Relaxed structures from a DFT study of the aqueous cleavage of the Si-O bond of SiH2(OSiH3)-OSiH3 (a cluster model of hydrogen silsesquioxane) by water; 3 further explicit waters

They can include metastable forms and fragments. Learned potentials proposed many of the starting structures.

The reactants' complex (16 H, 6 O and 3 Si atoms, singlet), relaxed in B3LYP-D4 in a continuum of water:
25
pbc="F F F"
Si -0.931 1.926 -2.001
O -1.376 0.924 -0.754
Si -1.448 0.876 0.889
O 0.066 1.001 1.515
Si 1.317 2.077 1.706
O -0.821 -1.825 -1.711
O 1.298 -1.695 1.442
O 1.817 -1.138 -1.216
O -0.829 -3.266 0.654
H -1.93 3.009 -2.147
H -0.875 1.102 -3.227
H 0.401 2.505 -1.705
H -2.266 2.008 1.371
H -1.989 -0.437 1.274
H 1.86 1.907 3.072
H 2.359 1.777 0.699
H 0.807 3.456 1.516
H 0.861 -0.876 1.734
H -0.902 -2.391 -0.905
H 1.584 -1.482 0.52
H 1.924 -0.184 -1.35
H 0.89 -1.338 -1.497
H -1.238 -0.983 -1.459
H -0.053 -2.772 1.021
H -0.526 -4.181 0.561

The products' complex (16 H, 6 O and 3 Si atoms, singlet), relaxed in B3LYP-D4 in a continuum of water:
25
pbc="F F F"
Si 0.042 -2.776 -0.271
O -0.716 -1.466 0.375
Si -2.099 -0.61 0.569
O 1.638 1.163 0.706
Si 1.903 0.101 1.947
O 1.608 0.571 -1.975
O -2.006 0.833 -0.211
O -0.425 2.82 0.807
O -1.017 0.731 -2.648
H -0.925 -3.569 -1.07
H 1.149 -2.319 -1.143
H 0.586 -3.61 0.826
H -2.28 -0.292 1.999
H -3.22 -1.422 0.039
H 3.007 0.588 2.815
H 0.682 -0.058 2.774
H 2.305 -1.198 1.359
H 1.903 -0.347 -2.075
H 1.652 0.747 -1.003
H -1.693 0.833 -1.168
H -1.098 2.169 0.489
H -0.706 3.062 1.703
H 0.895 1.83 0.796
H -0.043 0.689 -2.455
H -1.141 1.529 -3.185

An intermediate (16 H, 6 O and 3 Si atoms, singlet), relaxed in B3LYP-D4 in a continuum of water:
25
pbc="F F F"
Si -1.963 -0.993 -0.642
O -0.473 -0.412 -0.183
Si 0.024 0.045 1.357
O -1.462 -0.186 2.162
Si -2.681 0.663 2.848
O 2.07 2.188 -1.568
O 3.015 -1.65 -1.061
O 1.122 -0.232 -2.495
O 2.004 0.381 0.514
H -3.029 0.004 -0.391
H -1.862 -1.242 -2.099
H -2.284 -2.261 0.053
H 0.812 -0.968 2.075
H 0.184 1.497 1.558
H -2.542 0.666 4.327
H -2.681 2.071 2.369
H -3.976 0.033 2.493
H 1.699 1.461 -2.118
H 1.371 2.859 -1.531
H 2.395 -1.328 -1.753
H 2.704 -2.54 -0.838
H 0.525 -0.296 -1.715
H 0.583 -0.472 -3.265
H 2.043 1.112 -0.153
H 2.404 -0.4 0.058

An intermediate (16 H, 6 O and 3 Si atoms, singlet), relaxed in B3LYP-D4 in a continuum of water:
25
pbc="F F F"
Si 0.494 3.039 2.015
O -0.571 2.417 0.954
Si -0.632 1.059 -0.171
O -0.692 -0.368 -1.409
Si -1.759 -0.515 -2.652
O 3.04 -1.131 -0.099
O -0.649 -2.482 1.437
O -1.469 0.053 0.921
O 0.752 -2.241 -0.713
H 0.227 2.563 3.402
H 0.399 4.523 2.019
H 1.894 2.661 1.672
H -1.439 1.847 -1.14
H 0.848 0.929 -0.232
H -3.162 -0.359 -2.187
H -1.509 0.502 -3.707
H -1.595 -1.866 -3.245
H -0.989 -1.553 1.332
H 3.71 -1.178 -0.8
H -0.164 -2.487 2.276
H 0.304 -2.467 0.174
H -1.674 0.516 1.747
H 2.832 -0.185 -0.016
H 1.66 -1.851 -0.497
H 0.144 -1.427 -1.079

A reactant or product on its own (6 H, 2 O and 2 Si atoms, singlet), relaxed in B3LYP-D4 in a continuum of water:
10
pbc="F F F"
O -1.043 -1.173 1.556
Si -1.15 -0.812 -0.051
O 0.194 -0.055 -0.597
Si 1.267 1.188 -0.461
H -0.417 -1.856 1.844
H -1.301 -2.042 -0.856
H -2.314 0.089 -0.155
H 2.068 1.238 -1.705
H 2.157 0.955 0.702
H 0.539 2.468 -0.278
